Relaxed structures from a DFT study of an adatom of Au on free-standing monolayer GaTe

They can include metastable forms and reference structures, such as a clean host or a free molecule. Learned potentials proposed many of the starting structures, and made any amorphous part.

A slab (AuGa72Te72, charge +2, net moment 1 μB), relaxed in r2SCAN+rVV10:
145
Lattice="24.3866 0 0 -12.1933 21.1194 0 0 0 21" pbc="T T F"
Te 8.109 2.342 7.747
Te 12.173 2.347 7.716
Te 16.221 2.34 7.706
Te 14.212 5.876 7.713
Te 18.285 5.886 7.737
Te 12.187 9.405 7.744
Te 16.251 9.396 7.725
Te -6.105 19.944 7.749
Te -2.04 19.944 7.722
Te 2.011 19.936 7.727
Te 4.038 2.343 7.798
Te 20.337 2.405 7.755
Te 2.021 5.839 7.814
Te -2.009 5.852 7.792
Te 6.085 5.864 7.812
Te 10.156 5.873 7.758
Te -4.054 9.373 7.758
Te 0.011 9.384 7.757
Te 4.058 9.391 7.798
Te 8.129 9.407 7.797
Te -6.099 12.902 7.794
Te -2.018 12.893 7.776
Te 2.048 12.913 7.759
Te 6.107 12.929 7.797
Te 10.151 12.929 7.78
Te 14.218 12.916 7.758
Te -8.147 16.436 7.813
Te -4.067 16.428 7.791
Te 0.009 16.419 7.758
Te 4.079 16.432 7.777
Te 6.063 19.938 7.761
Te -0.01 2.285 7.931
Te 8.157 16.45 7.858
Te 12.172 16.46 7.886
Te -10.193 19.958 7.894
Te 10.165 19.96 7.963
Ga 20.255 0.066 8.942
Ga 18.244 3.528 8.935
Ga 12.176 0.005 8.983
Ga 16.208 0.008 8.99
Ga 6.09 3.499 9.031
Ga 10.149 3.513 8.991
Ga 14.194 3.533 8.975
Ga -4.058 7.03 9.018
Ga 4.048 7.042 9.041
Ga 8.135 7.048 9.014
Ga 12.196 7.055 8.994
Ga 16.234 7.053 8.98
Ga -2.023 10.541 9.024
Ga 18.287 10.532 9.005
Ga 2.021 10.577 9.035
Ga 6.092 10.578 9.038
Ga 10.176 10.581 9.03
Ga 14.226 10.562 9.007
Ga -4.051 14.071 9.014
Ga 0.016 14.077 9.022
Ga 4.063 14.087 9.046
Ga 16.244 14.073 9.031
Ga -6.1 17.615 9.033
Ga -2.016 17.613 9.005
Ga 2.033 17.603 9.016
Ga -4.062 21.111 9.001
Ga 4.097 0.004 9.061
Ga -2.032 3.54 9.101
Ga 2.038 3.511 9.108
Ga 0.008 7.06 9.051
Ga 8.135 14.081 9.082
Ga 12.193 14.06 9.05
Ga -10.152 17.601 9.118
Ga 6.09 17.6 9.06
Ga 10.149 17.598 9.192
Ga 12.204 21.094 9.261
Ga 19.835 0.183 11.332
Ga 12.168 0.009 11.409
Ga 16.136 0.012 11.418
Ga 10.145 3.518 11.42
Ga 14.162 3.543 11.404
Ga 18.083 3.569 11.354
Ga -4.056 7.033 11.443
Ga 12.193 7.055 11.423
Ga 16.22 7.059 11.404
Ga 14.237 10.538 11.434
Ga 18.291 10.526 11.436
Ga -2.009 17.611 11.436
Ga 2.025 17.598 11.443
Ga -4.028 21.112 11.426
Ga 4.184 0.003 11.479
Ga 2.044 3.511 11.537
Ga 6.097 3.505 11.464
Ga -2.008 3.59 11.526
Ga 4.053 7.044 11.477
Ga 8.139 7.048 11.451
Ga 0.025 7.083 11.475
Ga -2.023 10.54 11.453
Ga 2.026 10.585 11.461
Ga 6.091 10.574 11.471
Ga 10.176 10.573 11.46
Ga 12.224 13.998 11.469
Ga -4.044 14.066 11.45
Ga 0.016 14.074 11.451
Ga 4.063 14.085 11.473
Ga 8.131 14.074 11.511
Ga 16.26 14.056 11.466
Ga -10.115 17.583 11.542
Ga -6.077 17.609 11.467
Ga 6.08 17.583 11.485
Ga 10.186 17.508 11.619
Ga -12.065 21.025 11.695
Te 8.139 2.337 12.697
Te 12.169 2.348 12.683
Te 16.173 2.35 12.697
Te 6.107 5.867 12.682
Te 10.171 5.864 12.674
Te 14.213 5.871 12.685
Te 18.25 5.873 12.666
Te -4.067 9.371 12.705
Te 0.013 9.414 12.744
Te 4.058 9.397 12.709
Te 8.136 9.392 12.692
Te 12.202 9.383 12.705
Te 16.258 9.368 12.703
Te -6.079 12.877 12.675
Te -2.019 12.893 12.696
Te 2.037 12.918 12.738
Te 6.086 12.906 12.746
Te 14.255 12.852 12.733
Te -8.074 16.388 12.74
Te -4.036 16.42 12.678
Te 0.002 16.422 12.702
Te 4.044 16.434 12.739
Te -6.006 19.943 12.743
Te 1.972 19.947 12.706
Te -2.014 19.951 12.702
Te -0.012 2.345 12.814
Te 4.094 2.34 12.764
Te -2.004 5.937 12.753
Te 2.033 5.879 12.751
Te 10.17 12.895 12.758
Te 12.267 16.303 12.769
Te 8.085 16.415 12.81
Te -9.94 19.926 12.816
Te 5.945 19.951 12.767
Te 20.205 2.703 12.866
Au 21.399 0.417 13.208
Te 10.748 19.528 13.294

A slab (AuGa72Te72, charge +1), relaxed in r2SCAN+rVV10:
145
Lattice="24.3866 0 0 -12.1933 21.1194 0 0 0 21" pbc="T T F"
Te 16.217 2.345 7.727
Te 12.165 2.352 7.742
Te 14.205 5.88 7.739
Te 16.254 9.403 7.744
Te -2.043 19.94 7.746
Te 2.005 19.936 7.749
Te 4.047 2.353 7.807
Te 8.107 2.351 7.764
Te 20.335 2.413 7.763
Te 2.032 5.846 7.814
Te -2.008 5.862 7.81
Te 6.088 5.871 7.783
Te 10.144 5.878 7.754
Te 18.283 5.894 7.759
Te -4.056 9.384 7.771
Te 0.011 9.388 7.782
Te 4.064 9.384 7.79
Te 8.122 9.395 7.776
Te 12.182 9.402 7.763
Te -6.094 12.907 7.772
Te -2.027 12.899 7.775
Te 2.042 12.91 7.782
Te 6.104 12.916 7.8
Te 10.151 12.919 7.79
Te 14.229 12.917 7.765
Te -8.136 16.431 7.801
Te -4.068 16.422 7.774
Te -0.001 16.417 7.769
Te 4.072 16.429 7.792
Te -6.099 19.939 7.769
Te 6.057 19.938 7.766
Te -0.004 2.294 7.932
Te 8.155 16.445 7.855
Te 12.181 16.456 7.884
Te -10.181 19.956 7.893
Te 10.172 19.958 7.96
Ga 20.26 0.064 8.929
Ga 8.129 0.002 9.018
Ga 12.167 0.008 9.004
Ga 16.205 0.009 9.001
Ga 6.091 3.529 9.048
Ga 10.138 3.532 9.013
Ga 14.186 3.537 8.996
Ga 18.243 3.535 8.951
Ga -4.057 7.046 9.033
Ga 8.122 7.048 9.034
Ga 12.173 7.051 9.012
Ga 16.228 7.063 8.999
Ga -6.098 10.558 9.023
Ga -2.025 10.557 9.04
Ga 2.04 10.566 9.048
Ga 6.096 10.559 9.049
Ga 10.153 10.565 9.039
Ga 14.221 10.565 9.018
Ga -8.125 14.073 9.043
Ga -4.059 14.075 9.034
Ga 0.002 14.073 9.038
Ga 12.198 14.054 9.05
Ga -6.091 17.6 9.046
Ga -2.034 17.6 9.024
Ga 2.02 17.596 9.03
Ga 4.103 0.012 9.065
Ga -2.026 3.545 9.105
Ga 2.046 3.523 9.114
Ga 4.068 7.04 9.058
Ga 0.025 7.059 9.063
Ga 4.066 14.077 9.054
Ga 8.129 14.073 9.08
Ga -10.133 17.593 9.114
Ga 6.091 17.595 9.059
Ga 10.155 17.589 9.182
Ga -12.169 21.097 9.25
Ga 19.835 0.189 11.319
Ga 8.162 0.003 11.444
Ga 12.16 0.01 11.429
Ga 16.134 0.014 11.43
Ga 10.135 3.535 11.44
Ga 14.155 3.546 11.425
Ga 18.078 3.58 11.371
Ga 12.171 7.051 11.439
Ga 16.215 7.069 11.423
Ga 14.232 10.544 11.445
Ga -6.094 10.552 11.449
Ga 4.189 0.013 11.484
Ga 2.053 3.522 11.542
Ga 6.099 3.534 11.476
Ga -2.002 3.591 11.531
Ga -4.056 7.047 11.457
Ga 4.073 7.042 11.485
Ga 8.125 7.048 11.461
Ga 0.042 7.08 11.487
Ga -2.025 10.556 11.467
Ga 2.045 10.574 11.474
Ga 6.096 10.555 11.476
Ga 10.153 10.558 11.466
Ga 12.227 13.995 11.469
Ga -8.111 14.057 11.47
Ga -4.053 14.07 11.459
Ga 0.002 14.071 11.464
Ga 4.067 14.076 11.48
Ga 8.126 14.065 11.508
Ga -10.1 17.575 11.537
Ga -6.071 17.594 11.474
Ga -2.027 17.598 11.451
Ga 2.014 17.592 11.456
Ga 6.082 17.578 11.484
Ga 10.186 17.5 11.61
Ga -12.055 21.032 11.684
Te 8.133 2.345 12.716
Te 12.161 2.352 12.699
Te 16.172 2.352 12.711
Te 6.109 5.875 12.739
Te 10.157 5.871 12.713
Te 14.206 5.877 12.696
Te 18.249 5.882 12.68
Te -4.069 9.381 12.722
Te 0.015 9.415 12.745
Te 4.066 9.39 12.74
Te 8.13 9.386 12.734
Te 12.194 9.386 12.711
Te 16.259 9.38 12.714
Te -6.078 12.886 12.722
Te -2.028 12.899 12.727
Te 2.035 12.916 12.739
Te 14.259 12.86 12.738
Te -4.042 16.414 12.723
Te -0.005 16.421 12.721
Te 4.046 16.433 12.739
Te -6.009 19.938 12.745
Te -2.02 19.945 12.714
Te 1.973 19.946 12.716
Te -0.007 2.345 12.814
Te 4.098 2.346 12.772
Te -2.001 5.938 12.755
Te 2.044 5.882 12.771
Te 6.088 12.897 12.751
Te 10.169 12.893 12.751
Te 12.269 16.306 12.764
Te -8.072 16.387 12.761
Te 8.087 16.411 12.806
Te -9.939 19.924 12.808
Te 5.955 19.951 12.762
Te 20.207 2.7 12.863
Au 21.394 0.409 13.198
Te 10.75 19.53 13.273

A slab (AuGa72Te72, charge +1), relaxed in r2SCAN+rVV10:
145
Lattice="24.3866 0 0 -12.1933 21.1194 0 0 0 21" pbc="T T F"
Te -0.022 2.359 7.313
Te 4.085 2.359 7.317
Te 2.033 5.908 7.315
Te -10.162 19.919 7.318
Te -6.055 19.922 7.308
Te 10.124 19.924 7.314
Te 12.198 2.347 7.38
Te 16.254 2.347 7.379
Te 20.309 2.349 7.38
Te 8.141 2.35 7.385
Te -2.041 5.875 7.38
Te 6.106 5.874 7.387
Te 10.167 5.869 7.385
Te 14.226 5.867 7.386
Te 18.284 5.869 7.383
Te -4.067 9.388 7.38
Te -0.004 9.395 7.373
Te 4.07 9.395 7.375
Te 8.132 9.387 7.382
Te 12.195 9.385 7.387
Te 16.256 9.385 7.386
Te -6.096 12.901 7.381
Te -2.032 12.904 7.378
Te 2.033 12.908 7.374
Te 6.098 12.905 7.38
Te 10.161 12.901 7.383
Te 14.226 12.9 7.386
Te -8.126 16.413 7.386
Te -4.057 16.414 7.372
Te 0.004 16.423 7.374
Te 4.063 16.423 7.374
Te 8.123 16.416 7.375
Te 12.19 16.413 7.387
Te -2.019 19.943 7.371
Te 2.033 19.945 7.378
Te 6.086 19.943 7.373
Ga 2.03 3.548 8.513
Ga -8.099 21.102 8.505
Ga 12.167 21.107 8.51
Ga 12.201 0.001 8.641
Ga 16.253 0.001 8.641
Ga 6.097 3.519 8.614
Ga 10.178 3.526 8.645
Ga 14.226 3.523 8.645
Ga 18.275 3.526 8.643
Ga 22.35 3.521 8.61
Ga 0.003 7.049 8.619
Ga 4.061 7.05 8.622
Ga 8.144 7.049 8.647
Ga 12.199 7.041 8.649
Ga 16.254 7.041 8.648
Ga 20.309 7.048 8.643
Ga -2.037 10.562 8.641
Ga 2.033 10.565 8.634
Ga 6.102 10.562 8.643
Ga 10.165 10.556 8.648
Ga 14.226 10.554 8.65
Ga 18.287 10.556 8.646
Ga -4.062 14.071 8.641
Ga 0.001 14.078 8.638
Ga 4.065 14.079 8.639
Ga 8.129 14.072 8.643
Ga 12.192 14.061 8.647
Ga 16.26 14.061 8.646
Ga -10.161 17.597 8.614
Ga -6.084 17.595 8.618
Ga -2.026 17.595 8.632
Ga 2.033 17.598 8.637
Ga 6.092 17.595 8.634
Ga 10.15 17.597 8.621
Ga -4.054 21.11 8.617
Ga 8.121 21.112 8.619
Ga 2.03 3.589 10.932
Ga -8.06 21.078 10.921
Ga 12.13 21.085 10.929
Ga 22.25 3.579 11.049
Ga -0.001 7.049 11.047
Ga -6.085 17.59 11.045
Ga 10.151 17.593 11.049
Ga -4.05 21.114 11.045
Ga 8.119 21.115 11.047
Ga 12.2 0.001 11.067
Ga 16.254 0.001 11.067
Ga 10.191 3.529 11.071
Ga 14.227 3.522 11.072
Ga 18.263 3.529 11.069
Ga 6.207 3.584 11.055
Ga 4.064 7.05 11.05
Ga 12.2 7.042 11.076
Ga 16.252 7.042 11.075
Ga 8.153 7.058 11.073
Ga 20.301 7.057 11.07
Ga -2.036 10.561 11.067
Ga 2.032 10.565 11.06
Ga 6.101 10.562 11.07
Ga 10.164 10.556 11.074
Ga 14.226 10.552 11.077
Ga 18.288 10.555 11.072
Ga 12.188 14.049 11.074
Ga 16.265 14.048 11.072
Ga -4.062 14.072 11.067
Ga 0.002 14.079 11.064
Ga 4.064 14.079 11.065
Ga 8.129 14.073 11.07
Ga 14.224 17.465 11.055
Ga -2.026 17.595 11.058
Ga 2.033 17.597 11.064
Ga 6.092 17.596 11.06
Te 0.024 2.331 12.178
Te 4.041 2.326 12.17
Te -10.158 19.974 12.167
Te 8.154 2.337 12.328
Te 12.202 2.343 12.338
Te 16.252 2.343 12.337
Te 20.301 2.339 12.326
Te -2.037 5.887 12.327
Te 2.031 5.851 12.304
Te 6.102 5.891 12.332
Te 10.167 5.867 12.34
Te 14.227 5.865 12.338
Te 18.286 5.868 12.337
Te -4.065 9.391 12.338
Te 0.003 9.382 12.32
Te 4.062 9.383 12.322
Te 8.131 9.393 12.341
Te 12.194 9.385 12.34
Te 16.259 9.385 12.339
Te -6.089 12.898 12.338
Te -2.029 12.906 12.33
Te 2.033 12.905 12.327
Te 6.094 12.907 12.331
Te 10.156 12.899 12.34
Te 14.227 12.901 12.34
Te -8.107 16.408 12.329
Te -4.064 16.427 12.319
Te 0 16.425 12.326
Te 4.065 16.425 12.327
Te 8.13 16.429 12.322
Te 12.172 16.408 12.333
Te -6.102 19.949 12.299
Te -2.034 19.944 12.319
Te 2.033 19.942 12.329
Te 6.101 19.945 12.32
Te 10.173 19.953 12.302
Au 2.041 1.163 13.692

A slab (AuGa72Te72, net moment 1 μB), relaxed in r2SCAN+rVV10:
145
Lattice="24.3866 0 0 -12.1933 21.1194 0 0 0 21" pbc="T T F"
Te 20.336 2.436 7.773
Te 6.032 19.896 7.775
Te 4.057 2.348 7.901
Te 8.123 2.35 7.879
Te 12.189 2.354 7.866
Te 16.256 2.352 7.896
Te -2.013 5.869 7.903
Te 2.038 5.855 7.895
Te 6.098 5.867 7.884
Te 10.158 5.873 7.873
Te 14.221 5.873 7.866
Te 18.285 5.892 7.886
Te -4.057 9.394 7.869
Te 0.009 9.39 7.872
Te 4.071 9.386 7.887
Te 8.133 9.391 7.883
Te 12.191 9.396 7.879
Te 16.257 9.403 7.859
Te -6.097 12.914 7.88
Te -2.027 12.907 7.874
Te 2.038 12.904 7.872
Te 6.113 12.913 7.895
Te 10.16 12.918 7.901
Te 14.227 12.92 7.879
Te -8.139 16.436 7.906
Te -4.068 16.429 7.88
Te 0 16.422 7.869
Te 4.074 16.415 7.899
Te -6.103 19.945 7.879
Te -2.043 19.945 7.86
Te 2.013 19.945 7.886
Te 0.003 2.314 7.969
Te 8.162 16.445 7.968
Te 12.177 16.451 7.973
Te 10.173 19.944 8.032
Te -10.186 19.954 7.973
Ga 20.235 0.056 8.985
Ga 8.126 -0.001 9.131
Ga 12.171 0.007 9.125
Ga 6.095 3.523 9.147
Ga 10.158 3.526 9.131
Ga 14.212 3.532 9.134
Ga 18.307 3.522 9.12
Ga 4.07 7.039 9.147
Ga 8.13 7.043 9.14
Ga 12.19 7.046 9.131
Ga -4.057 7.054 9.135
Ga 0.02 7.055 9.147
Ga 16.243 7.064 9.124
Ga -6.094 10.562 9.13
Ga -2.024 10.561 9.133
Ga 2.036 10.561 9.138
Ga 6.103 10.561 9.147
Ga 10.162 10.565 9.147
Ga 14.228 10.569 9.131
Ga -8.128 14.082 9.15
Ga -4.059 14.081 9.135
Ga 0.006 14.078 9.133
Ga 4.066 14.063 9.146
Ga -6.095 17.603 9.15
Ga -2.03 17.602 9.129
Ga 2.027 17.592 9.134
Ga 4.077 21.111 9.121
Ga 4.082 0.007 9.166
Ga 2.04 3.523 9.185
Ga 22.345 3.522 9.164
Ga 8.134 14.077 9.184
Ga 12.199 14.069 9.166
Ga -10.151 17.598 9.21
Ga 6.093 17.611 9.162
Ga 0.008 0.004 9.302
Ga 10.164 17.597 9.302
Ga 18.977 0.782 10.992
Ga 12.166 0.006 11.547
Ga 16.242 7.068 11.546
Ga 4.126 0.002 11.588
Ga 8.144 -0.002 11.557
Ga 16.242 0.018 11.571
Ga -2.025 3.535 11.595
Ga 2.038 3.518 11.611
Ga 6.098 3.525 11.574
Ga 10.156 3.527 11.557
Ga 14.198 3.54 11.56
Ga 18.27 3.529 11.57
Ga 4.072 7.039 11.574
Ga 8.131 7.043 11.566
Ga 12.189 7.046 11.557
Ga -4.054 7.057 11.558
Ga 0.028 7.065 11.57
Ga -6.09 10.558 11.557
Ga -2.023 10.562 11.56
Ga 2.037 10.562 11.564
Ga 6.104 10.559 11.574
Ga 10.161 10.562 11.574
Ga 14.238 10.554 11.557
Ga 12.225 14.032 11.587
Ga -8.117 14.072 11.577
Ga -4.054 14.078 11.56
Ga 0.006 14.076 11.56
Ga 4.061 14.051 11.569
Ga 8.137 14.082 11.611
Ga -10.132 17.587 11.635
Ga -6.08 17.599 11.577
Ga -2.025 17.6 11.557
Ga 2.025 17.587 11.558
Ga 6.09 17.59 11.593
Ga 10.214 17.589 11.732
Ga -12.153 21.084 11.732
Te 8.135 2.346 12.819
Te 12.182 2.348 12.818
Te 16.225 2.37 12.835
Te -2.007 5.906 12.814
Te 2.042 5.879 12.846
Te 6.106 5.871 12.832
Te 10.164 5.869 12.821
Te 14.223 5.882 12.818
Te 18.272 5.912 12.797
Te -4.057 9.396 12.821
Te 0.01 9.402 12.832
Te 4.068 9.388 12.826
Te 8.133 9.383 12.832
Te 12.201 9.388 12.819
Te 16.263 9.392 12.822
Te -6.079 12.899 12.822
Te -2.024 12.905 12.819
Te 2.028 12.898 12.831
Te 6.095 12.898 12.845
Te 14.256 12.872 12.842
Te -4.046 16.421 12.822
Te -0.002 16.42 12.821
Te 4.046 16.393 12.816
Te -6.048 19.942 12.843
Te -2.03 19.944 12.822
Te 1.987 19.943 12.798
Au 8.317 21.019 12.776
Te 4.084 2.349 12.852
Te -0.004 2.368 12.884
Te 10.173 12.895 12.852
Te 12.259 16.333 12.883
Te -8.088 16.406 12.856
Te 8.112 16.425 12.884
Te -10.042 19.941 12.884
Te 20.332 2.585 13.01
Te 5.903 19.826 13.003
Te 10.528 19.739 13.227

A slab (AuGa72Te72, net moment 1 μB), relaxed in r2SCAN+rVV10:
145
Lattice="24.3866 0 0 -12.1933 21.1194 0 0 0 21" pbc="T T F"
Te -0.001 2.347 7.204
Te 4.065 2.346 7.204
Te 8.136 2.34 7.178
Te 12.195 2.345 7.182
Te 16.258 2.344 7.183
Te 20.316 2.34 7.179
Te -2.03 5.874 7.179
Te 2.032 5.865 7.198
Te 6.095 5.876 7.177
Te 10.16 5.865 7.182
Te 14.226 5.865 7.179
Te 18.292 5.865 7.183
Te -4.063 9.386 7.182
Te 0.002 9.384 7.191
Te 4.063 9.385 7.19
Te 8.128 9.387 7.182
Te 12.193 9.386 7.178
Te 16.258 9.386 7.177
Te -6.094 12.905 7.18
Te -2.03 12.906 7.187
Te 2.033 12.906 7.189
Te 6.095 12.906 7.187
Te 10.159 12.905 7.181
Te 14.226 12.908 7.18
Te -8.119 16.422 7.175
Te -4.064 16.426 7.188
Te 0.001 16.425 7.188
Te 4.064 16.425 7.189
Te 8.128 16.427 7.189
Te 12.184 16.422 7.175
Te -10.161 19.943 7.201
Te -6.096 19.946 7.19
Te -2.033 19.945 7.19
Te 2.033 19.944 7.188
Te 6.098 19.945 7.191
Te 10.161 19.946 7.194
Ga 8.129 0 8.45
Ga 12.194 0 8.446
Ga 16.258 0 8.446
Ga 6.111 3.529 8.438
Ga 10.163 3.518 8.441
Ga 14.226 3.519 8.441
Ga 18.289 3.518 8.442
Ga 22.34 3.528 8.441
Ga -4.063 7.041 8.442
Ga 8.128 7.041 8.44
Ga 12.194 7.04 8.437
Ga 16.258 7.04 8.437
Ga -6.097 10.559 8.439
Ga -2.033 10.559 8.445
Ga 2.032 10.56 8.449
Ga 6.097 10.559 8.445
Ga 10.161 10.559 8.439
Ga 14.225 10.559 8.436
Ga -8.126 14.078 8.439
Ga -4.065 14.077 8.443
Ga 0.001 14.079 8.448
Ga 4.064 14.079 8.449
Ga 8.13 14.078 8.444
Ga 12.191 14.079 8.439
Ga -6.097 17.598 8.447
Ga -2.031 17.598 8.448
Ga 2.032 17.598 8.449
Ga 6.096 17.598 8.449
Ga 10.162 17.597 8.448
Ga 14.226 17.581 8.437
Ga 20.321 0.001 8.451
Ga 2.032 3.52 8.459
Ga -0.002 7.039 8.453
Ga 4.067 7.04 8.452
Ga -8.125 21.116 8.454
Ga 12.193 21.116 8.454
Ga 8.131 0.003 10.877
Ga 12.194 0.001 10.872
Ga 16.257 0.001 10.873
Ga 20.321 0.003 10.878
Ga 2.034 3.534 10.888
Ga 6.123 3.533 10.87
Ga 10.165 3.519 10.867
Ga 14.226 3.52 10.867
Ga 18.286 3.519 10.869
Ga 22.332 3.53 10.872
Ga -4.065 7.042 10.868
Ga -0.004 7.038 10.88
Ga 4.069 7.038 10.879
Ga 8.131 7.043 10.867
Ga 12.195 7.04 10.863
Ga 16.257 7.04 10.864
Ga -6.097 10.558 10.865
Ga -2.034 10.559 10.871
Ga 2.032 10.56 10.875
Ga 6.098 10.559 10.872
Ga 10.162 10.559 10.865
Ga 14.226 10.558 10.862
Ga -8.126 14.075 10.866
Ga -4.065 14.077 10.87
Ga 0 14.079 10.874
Ga 4.065 14.079 10.875
Ga 8.129 14.077 10.87
Ga 12.191 14.076 10.866
Ga -6.099 17.595 10.875
Ga -2.032 17.598 10.874
Ga 2.032 17.599 10.875
Ga 6.097 17.599 10.875
Ga 10.165 17.594 10.876
Ga 14.225 17.569 10.868
Ga -8.116 21.11 10.882
Ga 12.181 21.111 10.883
Te 8.141 2.349 12.137
Te 12.196 2.349 12.128
Te 16.255 2.348 12.129
Te 20.311 2.349 12.138
Te -2.041 5.873 12.137
Te 2.033 5.873 12.147
Te 6.106 5.874 12.137
Te 10.164 5.867 12.122
Te 14.226 5.867 12.124
Te 18.288 5.867 12.124
Te -4.068 9.387 12.128
Te -0.002 9.387 12.133
Te 4.066 9.387 12.133
Te 8.133 9.387 12.128
Te 12.195 9.385 12.123
Te 16.257 9.386 12.123
Te -6.097 12.901 12.126
Te -2.033 12.905 12.131
Te 2.032 12.906 12.135
Te 6.098 12.905 12.132
Te 10.162 12.902 12.127
Te 14.226 12.903 12.121
Te -8.126 16.413 12.134
Te -4.065 16.423 12.13
Te 0 16.425 12.134
Te 4.065 16.425 12.135
Te 8.13 16.423 12.131
Te 12.191 16.413 12.137
Te -6.089 19.941 12.143
Te -2.031 19.946 12.132
Te 2.032 19.946 12.132
Te 6.095 19.946 12.133
Te 10.156 19.94 12.143
Te 0.009 2.34 12.157
Te 4.06 2.34 12.153
Te -10.16 19.951 12.152
Au 2.041 1.165 13.825

A slab (AuGa72Te72, net moment 1 μB), relaxed in r2SCAN+rVV10:
145
Lattice="24.3866 0 0 -12.1933 21.1194 0 0 0 21" pbc="T T F"
Te 0 2.348 7.189
Te 8.128 2.347 7.18
Te 12.193 2.347 7.178
Te 16.258 2.347 7.18
Te 4.064 2.357 7.174
Te 20.323 2.356 7.174
Te -2.032 5.867 7.186
Te 2.031 5.867 7.186
Te 6.096 5.869 7.18
Te 10.161 5.867 7.178
Te 14.225 5.867 7.178
Te 18.29 5.869 7.18
Te -4.064 9.388 7.185
Te 0 9.387 7.186
Te 4.064 9.388 7.185
Te 8.128 9.387 7.18
Te 12.193 9.388 7.18
Te 16.259 9.387 7.18
Te -6.097 12.909 7.187
Te -2.032 12.907 7.186
Te 2.032 12.907 7.186
Te 6.097 12.909 7.187
Te 10.153 12.903 7.174
Te 14.234 12.904 7.174
Te -8.13 16.428 7.19
Te -4.065 16.426 7.187
Te 0 16.426 7.186
Te 4.065 16.426 7.187
Te 8.13 16.428 7.191
Te 12.193 16.425 7.199
Te -10.16 19.948 7.197
Te -6.088 19.941 7.174
Te -2.031 19.946 7.18
Te 2.031 19.946 7.18
Te 6.088 19.941 7.174
Te 10.159 19.948 7.197
Ga 0 0.004 8.448
Ga 4.079 0.009 8.434
Ga 8.13 0 8.439
Ga 12.193 0.002 8.44
Ga 16.256 0 8.439
Ga 20.307 0.009 8.434
Ga -2.035 3.521 8.446
Ga 2.034 3.521 8.446
Ga 6.097 3.523 8.438
Ga 10.161 3.521 8.438
Ga 14.225 3.521 8.438
Ga 18.289 3.523 8.439
Ga -4.066 7.04 8.443
Ga 0 7.041 8.446
Ga 4.066 7.04 8.443
Ga 8.129 7.04 8.439
Ga 12.193 7.04 8.438
Ga 16.257 7.04 8.439
Ga -6.098 10.56 8.443
Ga -2.032 10.561 8.446
Ga 2.032 10.561 8.446
Ga 6.098 10.56 8.443
Ga 10.16 10.56 8.438
Ga 14.227 10.56 8.438
Ga -8.13 14.079 8.446
Ga -4.064 14.08 8.446
Ga 0 14.08 8.446
Ga 4.063 14.08 8.446
Ga 8.13 14.079 8.447
Ga 12.193 14.062 8.436
Ga -6.096 17.602 8.447
Ga -2.032 17.601 8.443
Ga 2.032 17.601 8.443
Ga 6.095 17.602 8.446
Ga -10.159 17.599 8.451
Ga 10.159 17.6 8.451
Ga 0 0.015 10.878
Ga 4.09 0.013 10.866
Ga 8.134 0.001 10.865
Ga 12.193 0.001 10.866
Ga 16.253 0.001 10.865
Ga 20.298 0.012 10.866
Ga 2.037 3.521 10.873
Ga 6.098 3.524 10.865
Ga 10.162 3.521 10.864
Ga 14.224 3.521 10.864
Ga 18.288 3.524 10.865
Ga 22.349 3.521 10.873
Ga -4.066 7.041 10.869
Ga 0 7.04 10.872
Ga 4.066 7.041 10.869
Ga 8.129 7.04 10.865
Ga 12.193 7.04 10.864
Ga 16.258 7.04 10.865
Ga -6.098 10.56 10.869
Ga -2.032 10.56 10.872
Ga 2.032 10.56 10.872
Ga 6.097 10.56 10.869
Ga 10.159 10.557 10.865
Ga 14.228 10.557 10.865
Ga -4.064 14.08 10.872
Ga 0 14.08 10.872
Ga 4.063 14.08 10.872
Ga 8.131 14.077 10.874
Ga 12.193 14.054 10.867
Ga 16.255 14.077 10.874
Ga -10.15 17.594 10.88
Ga -6.094 17.604 10.874
Ga -2.032 17.602 10.87
Ga 2.031 17.601 10.87
Ga 6.093 17.604 10.874
Ga 10.15 17.594 10.881
Te 8.13 2.349 12.122
Te 12.193 2.348 12.124
Te 16.256 2.348 12.122
Te 0 2.355 12.137
Te 4.073 2.354 12.132
Te 20.314 2.354 12.131
Te -2.034 5.868 12.13
Te 2.034 5.868 12.13
Te 6.099 5.869 12.126
Te 10.162 5.867 12.123
Te 14.225 5.867 12.123
Te 18.287 5.868 12.126
Te -4.065 9.387 12.128
Te 0 9.387 12.131
Te 4.065 9.387 12.128
Te 8.129 9.384 12.126
Te 12.193 9.386 12.122
Te 16.257 9.384 12.126
Te -6.096 12.905 12.13
Te -2.032 12.906 12.132
Te 2.031 12.906 12.132
Te 6.096 12.906 12.13
Te 10.158 12.896 12.133
Te 14.228 12.896 12.133
Te -8.123 16.424 12.139
Te -4.062 16.427 12.13
Te 0 16.427 12.129
Te 4.062 16.427 12.13
Te 8.123 16.424 12.139
Te -6.085 19.95 12.133
Te -2.029 19.949 12.127
Te 2.029 19.949 12.126
Te 6.084 19.95 12.133
Te 12.193 16.432 12.151
Te -10.17 19.943 12.151
Te 10.169 19.943 12.152
Au 12.196 18.784 13.826
